Relaxed surfaces of Sr2PdGa (R3m)

Miller indices refer to the conventional cell with roughly a = 4.5 Å, c = 23.5 Å. A slab's termination, or an adsorbate's site, needn't be the most stable one. Unless it was free, the lattice is the bulk crystal's, which may come from another functional.

A (0001) slab (1 Ga, 1 Pd and 2 Sr atoms), relaxed in RPBE:
4
Lattice="4.4086 0 0 -2.2043 3.8179 0 0 0 19.617" pbc="T T F"
Sr 0 0 7.725
Pd 2.204 1.273 9.805
Ga 0 2.545 9.808
Sr 0 0 11.889

A (0001) slab with CO added as an adsorbate (1 C, 3 Ga, 1 O, 3 Pd and 6 Sr atoms), relaxed in RPBE with the first 9 atoms held:
14
Lattice="0 7.6359 0 -6.6128 3.8179 0 0 0 19.617" pbc="T T F"
Sr 0 0 6.475
Sr -2.204 3.818 6.475
Sr -4.409 7.636 6.475
Pd -2.204 1.273 8.555
Ga -4.409 2.545 8.558
Ga 0 2.545 8.558
Pd -4.409 5.091 8.555
Pd 0 5.091 8.555
Ga -2.204 6.363 8.558
Sr -6.593 3.83 10.707
Sr -2.254 3.816 10.722
Sr -4.436 7.594 10.722
C -4.615 4.971 11.941
O -3.606 5.554 12.341

A (0001) slab with CO added as an adsorbate (1 C, 3 Ga, 1 O, 3 Pd and 6 Sr atoms), relaxed in RPBE with the first 9 atoms held:
14
Lattice="0 7.6359 0 -6.6128 3.8179 0 0 0 19.617" pbc="T T F"
Sr 0 0 6.475
Sr -2.204 3.818 6.475
Sr -4.409 7.636 6.475
Pd -2.204 1.273 8.555
Ga -4.409 2.545 8.558
Ga 0 2.545 8.558
Pd -4.409 5.091 8.555
Pd 0 5.091 8.555
Ga -2.204 6.363 8.558
Sr -2.205 3.899 10.719
Sr -4.365 7.6 10.714
Sr -0.044 7.6 10.714
C -2.204 6.189 11.978
O -2.204 7.336 12.431

A (0001) slab with CO added as an adsorbate (1 C, 3 Ga, 1 O, 3 Pd and 6 Sr atoms), relaxed in RPBE with the first 9 atoms held:
14
Lattice="0 7.6359 0 -6.6128 3.8179 0 0 0 19.617" pbc="T T F"
Sr 0 0 6.475
Sr -2.204 3.818 6.475
Sr -4.409 7.636 6.475
Pd -2.204 1.273 8.555
Ga -4.409 2.545 8.558
Ga 0 2.545 8.558
Pd -4.409 5.091 8.555
Pd 0 5.091 8.555
Ga -2.204 6.363 8.558
Sr -2.204 3.818 10.648
Sr -4.409 7.636 10.648
Sr 0 0 10.656
C 0 0 13.491
O 0 0 14.645
